Relaxed structures: BiTi on amorphous Al2O3

The learned potential PET-MAD made the oxide and the electrode by melting and quenching. DFT then relaxed the atoms toward forces of 0.1 eV/Å.

A periodic stack of oxide and electrode (Al58Bi23O87Ti23), relaxed in r2SCAN:
191
Lattice="10.5 0 0 0 10.5 0 0 0 28.3773" pbc="T T T"
O 8.744 2.608 0.018
Al 2.842 9.429 -0.001
Al 1.434 3.215 0.26
O 0.621 6.8 0.274
O 8.855 5.946 0.377
O 8.682 8.478 0.374
O 4.193 10.351 0.428
O 3.224 2.742 0.487
O 6.268 6.884 0.524
Al 8.428 10.319 0.502
Al 4.504 1.504 0.608
O 0.972 1.575 1.083
O 10.476 4.057 1.082
Al 4.939 5.908 1.159
O 1.722 9.241 1.273
O 3.322 6.519 1.446
Al 7.337 7.947 1.403
Al 10.251 5.775 1.604
O 7.053 9.631 1.718
O 9.126 0.84 1.789
Al 9.196 2.671 1.77
O 5.618 1.489 1.992
O 7.721 3.539 2.405
O 5.583 5.098 2.541
Al 0.292 0.913 2.622
O 0.905 6.36 2.846
Al 6.244 0.051 2.907
Al 2.606 6.545 3.049
O 7.128 7.162 2.991
Al 1.762 9.408 2.956
Al 6.377 2.63 3.129
Al 7.422 5.261 3.072
O 9.166 5.668 3.154
O 10.237 2.464 3.33
O 2.05 0.612 3.429
O 0.018 9.751 3.417
O 3.085 5.106 3.892
O 2.57 8.133 3.867
O 7.079 1.199 4.002
O 4.976 3.048 4.08
O 5.524 9.385 4.095
Al 4.886 4.85 4.264
Al 10.398 6.224 4.32
Al 6.253 7.74 4.393
O 6.86 4.714 4.663
O 5.023 6.583 4.904
Al 10.455 3.083 4.965
Al 10.286 9.449 5.134
Al 2.211 0.949 5.165
O 0.515 4.796 5.17
O 0.186 7.706 5.278
O 1.53 2.515 5.529
Al 2.338 4.706 5.507
O 3.944 0.994 5.644
Al 7.639 1.253 5.711
O 8.869 2.722 5.71
Al 2.116 8.165 5.664
Al 4.879 9.983 5.739
Al 4.764 2.614 5.794
O 7.261 7.832 5.827
O 1.431 9.895 5.767
O 8.893 10.229 5.899
Al 7.589 3.962 6.104
O 3.943 4.149 6.087
O 2.542 6.455 6.193
O 6.46 2.567 6.318
O 3.859 8.637 6.258
O 6.433 10.437 6.419
Al 4.258 6.877 6.518
Al 7.68 9.273 6.837
O 7.999 5.268 7.111
Al 7.184 6.742 7.352
O 5.449 6.586 7.758
O 7.662 8.225 8.233
Bi 3.713 0.651 9.424
Bi 7.734 0.918 9.377
Bi 5.808 3.535 9.358
Bi 2.547 7.586 9.685
Ti 5.243 6.457 9.844
Bi 0.326 1.523 9.854
Bi 10.166 9.027 10.248
Ti 7.349 8.7 10.254
Bi 3.054 4.316 10.491
Bi 8.13 5.897 10.747
Ti 8.405 3.04 11.133
Ti 4.623 8.989 11.063
Ti 5.678 1.683 11.537
Ti 9.004 0.68 12.175
Ti 5.708 4.506 12.159
Ti 3.463 6.702 12.31
Ti 1.79 8.911 12.278
Ti 6.171 7.089 12.465
Bi 3.155 0.909 12.696
Ti 8.881 7.985 12.815
Bi 6.648 9.821 12.934
Bi 0.199 2.934 13.148
Bi 0.817 6.175 13.155
Ti 2.971 3.779 13.315
Ti 8.662 5.145 13.564
Bi 7.249 2.625 13.736
Ti 4.182 8.885 13.926
Bi 10.424 9.889 14.337
Ti 5.081 1.104 14.846
Bi 4.6 6.039 14.809
Ti 7.266 6.924 15.121
Ti 2.052 7.919 15.136
Ti 2.436 0.235 15.43
Ti 9.852 7.184 15.437
Ti 7.822 9.748 15.533
Ti 9.383 1.766 15.626
Ti 0.781 4.244 15.74
Bi 3.495 3.104 16.096
Bi 8.536 4.649 16.456
Bi 4.39 9.29 16.798
Ti 0.455 9.287 16.998
Bi 6.775 1.688 17.099
Bi 1.372 6.488 17.514
Bi 1.087 1.805 17.588
Bi 8.232 7.846 17.755
Bi 8.95 0.231 18.492
O 5.697 1.576 21.019
O 2.314 6.074 21.03
O 9.894 7.515 21.033
O 5.124 4.456 21.471
O 8.049 4.463 21.497
Al 0.884 6.86 21.615
O 6.888 7.04 21.634
Al 6.638 5.34 21.928
Al 3.678 5.489 21.884
Al 8.488 7.956 21.902
O 7.423 9.403 21.896
Al 6.547 0.409 21.957
Al 5.657 2.814 22.206
Al 5.838 8.269 22.522
Al 9.291 4.487 22.616
O 4.29 7.1 22.647
O 0.254 5.39 22.672
O 5.12 9.949 22.738
O 1.44 7.922 22.984
O 7.148 1.733 23.05
O 2.998 4.55 23.281
O 4.637 2.277 23.641
O 6.355 4.962 23.636
O 9.065 7.677 23.647
Al 2.951 7.422 23.914
Al 4.324 0.402 23.955
O 9.24 3.524 23.995
Al 1.405 5.024 23.971
O 6.434 7.856 24.117
Al 3 2.937 24.279
O 2.678 1.015 24.37
Al 8.128 2.262 24.387
Al 0.2 7.779 24.462
O 1.311 3.407 24.625
Al 5.829 6.265 24.618
O 1.521 6.521 24.896
O 3.261 8.983 24.897
O 0.391 9.55 24.997
Al 7.966 7.804 25.115
O 4.197 6.61 25.201
O 9.471 1.46 25.295
Al 1.995 10.192 25.316
O 5.242 0.522 25.479
O 7.895 9.579 25.568
Al 5.288 2.286 25.69
O 7.016 2.537 25.715
Al 10.445 3.026 25.679
O 3.855 3.316 25.821
Al 9.48 10.286 25.854
O 7.02 6.434 25.986
O 9.574 7.583 26.092
Al 4.161 8.034 26.207
O 9.849 4.441 26.461
Al 6.418 10.082 26.471
O 5.579 8.663 26.845
O 0.913 2.371 27.09
O 2.021 10.375 27.076
Al 3.803 3.814 27.533
Al 6.5 5.791 27.496
O 3 7.844 27.516
O 5.328 2.392 27.613
Al 7.176 2.439 27.553
O 9.81 10.419 27.584
O 7.199 0.569 27.733
O 7.221 4.264 27.698
Al 9.647 7.311 27.817
Al 0.752 0.825 27.9
Al 9.003 4.332 27.921
O 2.243 4.725 27.869
O 4.81 5.225 27.897
Al 2.277 6.426 28.292

A periodic stack of oxide and electrode (Al58Bi23O87Ti23), relaxed in r2SCAN:
191
Lattice="10.5 0 0 0 10.5 0 0 0 27.3357" pbc="T T T"
O 7.562 10.306 0.022
O 9.895 0.83 0.155
O 7.193 2.431 0.309
O 2.33 1.683 0.377
O 6.79 7.475 0.532
O 2.193 9.725 0.682
Al 2.181 7.842 0.794
Al 8.255 1.145 0.991
O 4.078 7.891 1.025
Al 0.319 9.841 1.029
O 5.139 3.555 1.118
Al 6.962 4.132 1.147
O 0.249 3.026 1.349
Al 1.388 4.495 1.371
O 2.253 6.199 1.545
Al 2.425 0.686 1.781
O 0.591 8.173 1.762
O 10.375 5.267 2.051
Al 7.209 7.144 2.248
O 6.643 5.499 2.352
O 0.867 0.339 2.541
Al 4.179 3.206 2.548
O 7.958 3.512 2.497
O 8.649 0.565 2.567
Al 9.688 3.715 2.596
O 2.661 4.09 2.709
Al 4.496 8.092 2.713
O 3.714 1.447 2.827
Al 0 6.857 2.757
O 8.772 7.232 3.101
O 6.198 8.377 3.085
Al 2.688 5.8 3.194
Al 10.014 0.862 3.594
O 3.649 9.343 3.646
O 4.139 6.64 3.679
O 10.069 2.619 3.948
O 5.207 3.668 3.925
Al 7.044 4.419 3.905
O 1.262 6.425 3.992
Al 4.23 0.456 4.181
O 8.992 4.971 4.538
O 5.948 0.348 4.658
Al 6.423 9.118 4.74
O 6.771 6.024 4.897
Al 8.464 6.699 4.879
O 9.991 0.045 5.179
O 7.461 3.098 5.179
Al 9.232 3.399 5.324
Al 5.115 6.497 5.252
O 7.89 8.485 5.352
O 2.78 2.901 5.487
Al 4.364 3.706 5.517
Al 3.376 8.873 5.504
O 5.077 8.26 5.617
O 9.981 7.319 5.688
O 3.415 0.146 5.77
Al 6.644 1.667 5.825
Al 1.097 6.549 5.793
Al 9.486 8.999 5.923
O 4.321 5.283 6.112
O 2.215 7.841 6.106
O 5.054 2.268 6.402
O 1.041 4.972 6.468
O 10.202 2.566 6.571
O 7.846 0.922 6.745
Al 3.372 1.652 6.705
Al 1.392 3.314 6.705
Al 9.562 0.89 6.938
O 9.796 9.658 7.509
O 2.218 2.215 7.818
Bi 8.166 6.804 9.146
Ti 9.548 9.338 9.421
Bi 6.703 9.887 9.581
Bi 8.578 3.657 9.705
Bi 0.209 1.302 9.889
Bi 5.824 2.199 10.399
Bi 0.705 7.699 11.06
Ti 6.648 5.583 11.232
Ti 8.362 0.835 11.499
Bi 4.979 7.867 11.522
Ti 8.008 8.097 11.762
Ti 9.432 5.509 11.851
Bi 3.066 0.843 12.263
Bi 4.293 4.352 12.293
Ti 0.26 10.223 12.422
Ti 7.401 3.373 12.551
Ti 5.787 10.463 12.695
Bi 10.233 2.65 13.206
Ti 3.129 8.611 13.413
Ti 10.168 7.512 13.729
Bi 7.473 5.965 13.891
Bi 8.233 9.827 14.094
Bi 2.058 6.016 14.222
Ti 2.7 3.106 14.281
Ti 5.658 8.307 14.523
Bi 5.865 2.279 14.611
Ti 9.976 5.005 14.872
Ti 3.823 0.286 14.99
Bi 1.185 9.643 15.202
Ti 4.673 5.28 15.263
Ti 8.497 7.539 16.009
Bi 9.18 2.343 16.232
Ti 7.091 4.39 16.31
Ti 3.437 7.775 16.288
Ti 0.62 7.234 16.588
Ti 4.448 2.989 16.829
Ti 2.417 4.893 16.854
Bi 1.857 1.939 17.093
Bi 6.088 7.099 17.317
Bi 4.621 10.308 17.666
Bi 9.657 5.204 17.795
Bi 9.537 9.305 17.845
Ti 1.873 9.491 18.197
Ti 4.664 5.056 18.558
Bi 6.92 3.281 18.75
Bi 2.378 6.837 18.949
Al 3.277 0.557 20.195
O 1.91 9.911 20.165
O 4.586 1.809 20.416
O 7.714 8.317 20.451
O 7.405 0.69 20.591
O 4.535 4.499 20.613
O 9.884 3.354 20.849
O 9.808 0.626 20.899
O 2.172 1.942 20.859
Al 8.71 2.042 20.919
Al 8.491 9.781 20.988
O 4.538 9.955 21.115
Al 5.771 0.781 21.185
Al 3.593 3.062 21.192
Al 0.632 10.097 21.319
Al 0.934 3.064 21.526
Al 7.316 7.029 21.462
O 5.482 7.082 21.521
O 10.105 8.703 21.602
O 7.194 5.202 21.802
Al 5.399 5.348 21.839
O 2.218 4.282 21.851
Al 4.587 8.502 22.063
O 8.267 2.419 22.689
O 6.027 1.248 22.83
O 8.19 9.891 22.852
O 3.969 2.861 23.014
Al 8.171 4.187 22.96
O 7.982 7.334 23.095
O 3.168 8.467 23.146
Al 9.326 8.501 23.149
O 1.075 10.414 23.061
O 0.654 2.637 23.285
Al 3.147 4.386 23.339
O 4.694 5.295 23.495
O 5.546 8.894 23.53
Al 7.677 0.941 23.659
O 9.575 4.837 23.83
Al 1.693 8.994 23.91
Al 0.372 1.14 24.158
Al 5.04 1.898 24.156
O 0.204 8.095 24.244
Al 6.879 8.074 24.279
Al 0.458 3.974 24.412
O 7.256 4.348 24.515
O 2.025 4.856 24.603
Al 4.137 9.372 24.586
O 9.271 0.642 24.751
O 3.951 0.651 24.76
O 6.582 0.963 25.13
Al 5.627 5 25.081
O 6.395 6.71 25.362
O 2.498 9.386 25.419
O 5.073 3.259 25.511
O 8.071 8.617 25.457
O 1.331 1.405 25.584
Al 8.718 4.601 25.623
O 10.091 3.445 25.898
Al 0.112 7.547 25.937
O 5.166 8.928 26.044
O 9.385 6.313 26.082
Al 2.571 5.477 26.231
Al 8.959 10.106 26.203
Al 2.814 0.571 26.273
O 4.304 5.893 26.281
Al 7.774 6.877 26.528
O 1.695 7.027 26.532
Al 6.055 10.426 26.463
O 10.201 8.984 26.852
O 7.555 5.017 27.028
Al 5.145 7.383 26.962
Al 0.699 2.38 27.059
Al 5.465 2.472 27.074
O 1.878 4.16 27.086
O 4.758 0.866 27.213

A periodic stack of oxide and electrode (Al58Bi23O87Ti23), relaxed in r2SCAN:
191
Lattice="10.5 0 0 0 10.5 0 0 0 28.3309" pbc="T T T"
O 3.286 1.778 0.018
O 8.504 8.705 0.118
O 0.32 0.267 0.354
O 6.168 0.326 0.465
O 5.904 7.718 0.516
O 8.363 2.073 0.57
Al 6.638 6.17 0.808
Al 6.811 9.173 0.764
Al 9.569 7.482 0.893
Al 9.874 1.417 1.16
Al 3.57 6.273 1.431
Al 2.464 1.767 1.592
O 5.163 5.339 1.556
Al 2.062 9.015 1.616
O 8.187 6.672 1.744
Al 7.231 1.173 1.865
O 0.571 7.902 1.882
O 0.759 2.183 2.159
O 3.418 3.11 2.207
O 3.341 7.894 2.34
O 2.498 0.131 2.37
O 6.195 2.449 2.402
O 2.289 5.489 2.445
O 7.07 9.832 2.435
Al 5.135 3.776 2.581
O 8.998 1.026 2.683
Al 1.11 6.638 3.143
Al 8.341 6.237 3.428
Al 2.666 4.004 3.582
O 10.089 5.815 3.563
Al 10.31 1.618 3.657
O 7.318 4.913 3.893
O 4.337 4.508 4.044
Al 6.944 9.186 4.042
Al 2.47 0.506 4.138
Al 3.681 8.019 4.195
O 8.177 7.839 4.254
O 1.786 7.632 4.446
O 5.545 8.143 4.375
O 2.779 2.218 4.53
O 0.733 0.347 4.554
O 9.881 2.955 4.654
O 1.562 4.728 4.812
O 3.461 9.736 4.8
Al 10.271 4.681 4.996
O 6.935 10.473 5.319
Al 7.382 4.62 5.623
O 3.928 6.812 5.613
O 5.477 2.716 5.742
Al 4.476 5.105 5.677
O 8.897 5.695 5.845
Al 8.69 7.492 5.928
Al 3.794 2.419 6.041
Al 5.586 7.45 6.098
O 10.136 8.448 6.146
Al 1.325 7.714 6.185
Al 0.314 10.14 6.205
Al 6.755 1.681 6.287
O 6.057 5.638 6.266
O 7.945 3.053 6.367
Al 9.663 2.559 6.463
Al 3.502 9.895 6.628
O 3.376 4.079 6.66
Al 1.743 4.738 6.658
O 0.227 3.891 6.797
O 7.249 8.079 6.757
O 1.83 9.314 6.806
O 9.918 0.925 6.854
O 3.45 1.045 6.962
O 4.944 8.944 7.013
Al 6.57 9.731 6.988
O 1.443 6.335 7.141
O 6.725 0.741 7.74
Bi 10.011 3.992 10.181
Bi 6.263 6.844 10.608
Bi 10.092 7.086 10.614
Bi 2.948 6.756 10.809
Bi 5.774 0.12 11.13
Bi 2.719 9.881 11.161
Bi 2.309 2.652 11.487
Bi 7.38 3.691 11.695
Bi 9.73 10.366 12.036
Ti 7.525 8.667 12.259
Ti 4.931 2.716 12.621
Ti 0.898 5.216 12.608
Ti 10.229 2.717 12.746
Ti 4.53 8.208 12.973
Ti 7.212 1.235 13.475
Bi 3.699 5.212 13.539
Ti 6.376 5.963 13.528
Ti 1.626 0.537 13.648
Bi 9.149 6.699 13.595
Ti 8.256 3.903 14.433
Bi 2.041 8.332 14.789
Bi 6.567 9.2 14.851
Bi 4.074 1.468 14.981
Bi 0.754 4.156 15.185
Bi 9.58 1.361 15.275
Ti 9.489 9.121 15.274
Ti 5.73 3.828 15.476
Ti 4.775 6.987 15.64
Ti 6.86 1.23 16.358
Ti 10.192 6.605 16.387
Bi 7.43 5.946 16.466
Ti 1.67 0.293 16.595
Ti 4.218 9.529 16.607
Ti 8.962 3.526 17.095
Bi 3.588 4.909 17.163
Ti 7.521 8.702 17.431
Ti 2.402 7.577 17.496
Ti 3.828 2.02 17.73
Ti 0.948 4.832 17.879
Bi 10.398 8.835 18.125
Ti 8.916 0.808 18.307
Bi 6.42 3.275 18.415
Bi 4.992 7.571 18.726
Bi 1.094 2.165 18.78
Bi 5.741 0.114 18.868
Ti 2.729 10.083 18.989
O 8.753 1.12 20.253
Al 8.241 10.008 20.993
O 2.3 9.719 21.211
Al 7.947 2.162 21.454
O 9.933 9.46 21.467
O 6.752 3.434 21.667
O 2.941 6.663 21.667
O 6.492 5.971 21.806
O 4.537 1.485 21.858
O 7.754 8.485 21.918
O 4.969 8.883 21.918
O 7.177 0.607 22.035
O 1.156 1.766 21.955
O 9.351 6.15 21.985
Al 3.176 8.351 21.996
Al 0.847 10.413 21.966
O 9.122 3.345 22.091
O 3.433 3.729 22.116
Al 7.899 4.99 22.192
Al 6.237 7.6 22.236
Al 9.441 7.889 22.237
Al 2.889 2.003 22.304
Al 5.163 3.166 22.277
Al 5.504 0.064 22.396
Al 2.668 5.288 22.668
Al 0.215 3.125 22.76
O 0.954 4.755 23.011
O 10.426 7.619 23.746
O 0.711 10.222 23.693
Al 10.056 5.833 23.798
O 2.853 8.297 23.755
O 2.862 1.52 24.002
O 5.274 3.027 24.034
O 8.191 5.363 23.983
O 5.885 7.449 24.014
O 5.268 0.105 24.12
O 3.612 5.564 24.224
O 0.216 2.522 24.404
Al 4.112 7.292 24.556
Al 1.341 0.992 24.815
Al 1.145 8.682 24.76
Al 4.434 1.606 24.9
Al 6.992 6.307 24.946
Al 4.647 4.333 25.113
O 10.43 5.306 25.553
Al 5.511 9.696 25.662
O 5.797 5.395 25.755
O 1.96 10.039 25.774
O 3.734 3.075 25.937
Al 0.131 3.42 25.978
O 1.804 7.33 25.999
O 4.399 8.277 26.05
O 8.2 6.935 26.119
O 7.12 9.462 26.149
O 10.206 9.147 26.285
O 4.735 0.628 26.392
O 1.108 1.799 26.496
Al 8.547 8.655 26.62
O 9.053 3.643 26.767
Al 8.99 5.502 26.905
Al 1.26 5.96 27.031
Al 2.5 2.748 27.089
O 1.474 4.18 27.136
Al 3.026 7.999 27.125
Al 0.942 10.092 27.224
O 6.036 2.831 27.565
Al 7.645 3.304 27.836
Al 5.124 1.431 27.895
O 10.225 6.353 27.977
O 7.605 5.093 28.113
O 2.86 6.494 28.129
O 2.262 9.152 28.21

A periodic stack of oxide and electrode (Al58Bi23O87Ti23), relaxed in r2SCAN:
191
Lattice="10.5 0 0 0 10.5 0 0 0 27.3206" pbc="T T T"
O 9.011 5.696 0.001
O 8.348 0.183 0.245
O 8.138 2.8 0.461
Al 4.991 4.955 0.53
Al 7.743 6.868 0.655
O 5.412 3.193 0.777
O 5.979 6.345 0.8
O 3.263 5.115 1.009
O 4.674 0.527 1.132
O 3.835 8.311 1.119
O 0.746 6.227 1.31
Al 2.197 7.425 1.278
Al 3.024 9.992 1.288
Al 0.841 1.923 1.387
Al 6.991 2.993 1.73
O 7.09 8.352 1.669
Al 8.593 0.475 1.918
O 1.663 3.33 1.921
O 2.243 0.957 1.981
Al 5.388 7.833 1.965
O 1.57 8.966 2.051
O 8.495 6.485 2.32
O 9.953 1.552 2.416
O 7.067 1.281 2.507
Al 2.229 4.916 2.541
O 9.315 9.536 2.621
Al 5.457 0.549 2.726
Al 10.164 6.09 2.728
O 6.798 4.249 2.879
O 2.643 6.662 2.911
Al 8.293 8.169 2.985
Al 2.811 2.294 3.139
O 5.307 9.352 3.14
O 5.261 6.776 3.508
Al 0.516 9.003 3.525
O 3.379 3.972 3.597
O 4.379 1.526 3.733
O 0.654 4.992 3.68
O 10.006 7.51 3.886
Al 6.495 5.528 3.999
Al 10.411 1.412 4.099
O 1.56 1.948 4.372
Al 3.46 7.097 4.407
O 7.567 8.214 4.643
O 0.079 10.268 4.705
Al 5.922 8.948 4.768
O 1.902 8.353 4.957
O 9.068 1.999 5.057
Al 3.944 4.323 5.247
O 7.901 5.663 5.225
O 6.107 0.142 5.309
O 5.588 4.875 5.438
Al 1.087 5.017 5.401
Al 4.762 1.481 5.543
O 2.812 5.702 5.472
Al 8.999 7.115 5.478
O 4.407 8.288 5.474
Al 7.508 1.218 5.824
O 6.316 2.495 5.93
O 3.264 0.456 6.111
Al 2.016 1.931 6.126
O 3.603 2.838 6.092
O 0.083 6.234 6.133
Al 7.098 4.147 6.226
Al 3.072 9.233 6.162
O 0.907 3.529 6.301
Al 9.927 10.274 6.419
Al 0.912 7.742 6.451
O 9.819 8.503 6.483
Al 9.864 2.654 6.629
O 0.496 1.183 6.898
O 8.426 0.368 6.966
O 8.508 3.59 7.073
O 2.135 8.474 7.466
Bi 5.316 7.156 8.743
Bi 5.365 10.173 9.439
Ti 2.481 7.965 9.452
Bi 8.18 5.335 9.58
Bi 5.87 3.36 9.774
Bi 10.213 7.706 10.1
Ti 7.376 8.228 10.381
Bi 3.326 5.415 10.478
Bi 8.616 0.469 10.816
Bi 2.102 10.131 11.072
Ti 4.341 8.203 11.482
Ti 8.377 3.248 11.614
Ti 6.047 5.866 11.751
Bi 0.489 4.264 12.079
Ti 1.471 7.102 12.288
Ti 8.774 6.103 12.378
Ti 0.254 1.337 12.602
Bi 5.09 0.512 13.031
Bi 6.94 8.336 13.076
Bi 10.384 9.038 13.542
Bi 6.69 3.897 13.757
Ti 8.214 0.623 13.858
Bi 3.691 6.873 14.044
Bi 2.479 2.292 14.053
Ti 2.667 9.786 14.055
Ti 9.497 3.004 14.442
Ti 1.57 4.935 14.838
Bi 9.388 5.881 15.353
Ti 6.448 6.581 15.373
Ti 5.63 9.609 15.425
Ti 0.3 0.524 15.481
Ti 8.418 8.733 15.536
Ti 4.563 4.56 15.622
Ti 1.148 7.67 15.832
Ti 7.603 3.864 16.49
Ti 8.027 0.803 16.628
Ti 2.471 2.653 16.791
Ti 4.031 7.495 16.759
Bi 2.773 9.996 16.983
Bi 5.434 2.019 17.106
Bi 10.148 2.696 17.316
Bi 2.307 5.415 17.588
Bi 10.041 9.234 17.838
Bi 6.584 8.62 17.868
Ti 8.731 6.612 17.962
Bi 5.937 5.477 18.127
O 9.521 6.089 19.694
O 0.314 0.7 20.336
Al 10.38 7.418 20.599
O 3.18 0.303 20.737
O 1.429 8.327 20.74
Al 1.542 10.137 20.814
O 8.016 1.805 20.897
Al 9.177 4.793 20.873
Al 9.706 1.701 21.131
O 10.332 3.453 21.058
O 7.48 4.483 21.147
O 5.12 2.934 21.263
Al 3.737 1.792 21.386
O 0.948 6.005 21.537
O 9.222 8.258 21.529
Al 6.864 2.868 21.555
O 6.431 7.329 21.64
O 2.743 3.283 21.672
Al 1.266 4.2 21.811
Al 2.283 7.238 22.002
O 3.552 5.887 22.099
O 3.75 8.324 22.197
Al 4.272 4.251 22.256
Al 7.7 8.476 22.314
Al 7.354 5.919 22.424
O 9.133 5.61 22.492
Al 4.926 7.017 22.608
O 1.636 10.261 22.639
Al 3.386 9.92 22.824
O 9.664 1.176 22.921
O 5.8 5.179 22.896
O 7.201 9.993 22.88
O 4.209 0.989 22.977
O 6.791 2.243 23.332
Al 7.971 0.881 23.483
O 0.889 4.427 23.515
Al 0.085 6.082 23.459
O 7.664 7.331 23.723
O 1.364 7.405 23.658
Al 0.569 0.538 23.76
O 4.404 3.588 23.971
Al 5.159 2.004 24.055
O 5.052 6.915 24.459
O 3.319 9.313 24.553
O 1.246 1.939 24.678
Al 5.271 5.092 24.706
Al 0.497 3.541 24.967
O 9.944 5.954 25.107
Al 1.747 8.472 25.096
O 8.234 0.625 25.245
Al 6.667 7.413 25.167
O 0.793 10.009 25.199
O 9.292 3.292 25.45
O 6.916 5.381 25.448
O 4.999 1.206 25.667
Al 8.584 4.931 25.785
O 5.965 9.192 25.775
Al 4.391 9.956 25.776
Al 1.644 0.956 26.152
O 4.336 4.771 26.2
O 1.187 4.531 26.32
Al 7.626 9.718 26.301
O 7.892 7.93 26.46
Al 8.904 1.77 26.587
O 1.54 7.474 26.616
Al 0.276 6.104 26.787
O 2.884 10.291 26.822
O 2.88 2.399 26.857
Al 2.777 4.168 26.876
O 0.235 1.523 27.118
Al 4.519 1.862 27.284

A periodic stack of oxide and electrode (Al58Bi23O87Ti23), relaxed in r2SCAN:
191
Lattice="10.5 0 0 0 10.5 0 0 0 27.2952" pbc="T T T"
O 8.048 8.868 0.041
Al 10.374 3.784 0.413
O 2.387 6.382 0.526
O 7.407 6.14 0.657
Al 0.741 6.802 0.683
O 1.659 3.664 1.065
O 4.766 2.143 1.177
O 9.562 2.34 1.195
O 4.601 5.057 1.191
O 10.316 5.392 1.319
O 7.154 0.65 1.407
O 7.012 3.662 1.354
O 2.959 10.015 1.352
Al 5.37 0.331 1.477
Al 10.428 0.802 1.576
Al 7.882 2.193 1.738
Al 7.747 9.451 1.741
O 0.743 8.149 1.887
O 5.965 9.069 1.948
Al 5.345 3.618 1.975
Al 3.289 5.986 1.95
O 1.345 1.478 2.289
Al 7.443 6.34 2.42
Al 2.293 8.791 2.431
O 9.426 10.056 2.372
O 8.264 7.902 2.626
O 3.561 7.616 2.678
Al 1.817 3.315 2.806
Al 2.893 0.796 2.889
Al 10.039 5.164 3.065
O 4.664 0.472 3.17
Al 5.198 8.097 3.229
Al 9.9 8.345 3.159
O 8.317 5.048 3.269
O 2.598 5.067 3.31
O 5.963 6.505 3.358
O 7.911 2.289 3.455
O 3.055 2.412 3.688
O 0.294 3.707 3.674
O 5.771 3.857 3.668
O 10.366 6.661 3.783
O 2.044 9.93 3.79
Al 7.561 3.841 4.361
Al 5.331 0.251 4.83
Al 5.298 5.201 4.77
O 5.241 8.969 4.763
O 10.131 1.043 4.892
Al 8.375 1.399 4.908
O 10.314 8.778 4.871
Al 2.775 5.566 5.136
Al 0.792 10.201 5.125
Al 0.042 2.794 5.236
O 6.937 0.606 5.315
O 4.241 6.595 5.27
Al 3.198 2.625 5.448
Al 0.031 7.067 5.515
O 8.801 3.083 5.562
O 3.912 4.223 5.573
O 6.851 4.974 5.62
O 4.051 1.07 5.904
O 1.511 6.338 5.927
O 1.57 2.859 5.983
Al 4.923 7.957 6.219
Al 7.56 6.301 6.492
O 9.195 6.573 6.454
O 1.556 10.336 6.624
O 6.345 7.342 6.971
Al 3.183 10.42 7.04
O 4.067 9.001 7.261
Bi 3.034 4.146 9.389
Bi 3.081 0.871 9.845
Bi 6.183 4.28 9.879
Bi 6.088 8.207 9.856
Bi 9.408 8.149 9.968
Bi 10.102 1.017 10.311
Bi 9.585 4.448 10.322
Bi 2.51 7.876 10.362
Bi 6.363 0.932 10.468
Ti 1.626 5.069 11.641
Ti 4.294 5.97 11.666
Ti 7.22 6.374 11.688
Ti 3.41 2.794 12.052
Ti 8.377 10.055 12.108
Ti 9.786 6.628 12.303
Ti 1.999 0.258 12.404
Ti 4.728 8.639 12.437
Ti 0.641 2.621 12.771
Bi 5.972 4.288 13.216
Ti 2.394 7.127 13.345
Bi 4.62 0.656 13.621
Bi 0.227 9.005 13.571
Bi 7.478 7.967 13.946
Ti 3.238 4.636 14.03
Bi 8.385 1.701 14.112
Bi 0.519 5.01 14.381
Ti 4.853 6.797 14.518
Ti 8.196 5.229 14.799
Ti 2.438 2.157 14.857
Ti 2.972 9.144 14.977
Ti 0.296 0.512 15.441
Ti 5.295 2.695 15.379
Ti 6.279 9.984 15.54
Ti 10.235 7.48 15.85
Ti 2.393 6.564 16.19
Ti 7.597 7.276 16.676
Ti 3.505 0.63 16.835
Ti 8.563 2.241 16.824
Bi 3.384 4.078 17.023
Bi 6.59 4.672 17.188
Bi 4.772 8.189 17.216
Bi 8.746 9.735 17.387
Bi 9.847 5.174 17.633
Bi 1.52 9.091 17.597
Bi 0.887 2.11 17.669
Bi 6.094 1.304 17.889
O 2.829 4.169 20.09
O 4.116 8.984 20.514
O 7.501 5.376 20.668
Al 9.075 4.671 20.804
O 7.163 10.467 20.82
O 8.639 2.871 20.943
O 9.76 8.584 20.934
Al 2.877 5.633 20.985
Al 2.002 3.021 21.055
O 0.377 3.869 21.126
O 1.955 7.198 21.119
O 6.638 8.046 21.198
Al 5.585 9.564 21.172
Al 8.166 9.019 21.322
O 1.052 1.479 21.358
Al 6.277 6.301 21.426
Al 7.535 1.588 21.54
O 4.521 5.98 21.507
Al 0.276 7.496 21.787
Al 3.182 8.385 21.838
Al 10.069 2.312 21.917
O 9.937 5.925 21.912
O 6.188 2.262 22.295
O 3.147 2.234 22.356
O 8.994 0.973 22.516
O 2.126 9.59 22.604
O 5.024 10.261 22.649
Al 2.061 0.845 22.668
O 2.283 5.077 22.673
Al 0.516 4.829 22.882
Al 4.725 2.514 23.139
O 8.124 8.982 23.12
O 6.624 6.263 23.248
O 3.722 7.567 23.348
O 0.011 3.193 23.418
Al 3.803 5.716 23.431
O 4.903 4.239 23.598
O 0.502 7.766 23.626
Al 7.074 7.836 23.932
Al 8.816 10.451 23.944
Al 6.511 4.732 24.179
Al 1.362 9.275 24.242
Al 5.594 10.476 24.246
O 1.283 0.64 24.267
O 7.898 3.637 24.25
O 10.341 5.358 24.534
O 7.252 0.478 24.606
O 4.796 1.543 24.692
O 5.734 8.727 24.699
Al 9.933 7.006 24.912
Al 9.712 3.691 24.958
O 9.964 9.558 24.981
Al 7.654 2.093 25.138
O 3.668 6.05 25.194
Al 4.156 7.816 25.166
O 9.372 1.707 25.251
O 8.117 7.249 25.262
O 2.775 9.074 25.565
Al 0.562 1.269 25.798
O 6.22 5.098 25.897
O 0.721 3.146 26.127
O 6.677 2.599 26.446
O 3.921 3.598 26.392
Al 4.979 2.069 26.518
O 2.311 1.296 26.588
O 9.012 4.186 26.6
Al 4.542 5.438 26.617
O 10.476 7.557 26.565
O 5.19 7.303 26.692
Al 9.668 9.175 26.68
Al 6.997 7.427 26.79
Al 2.366 3.037 26.889
Al 3.15 10.276 26.891
O 4.863 0.23 26.953
Al 7.345 4.433 27.099
O 0.069 0.11 27.223
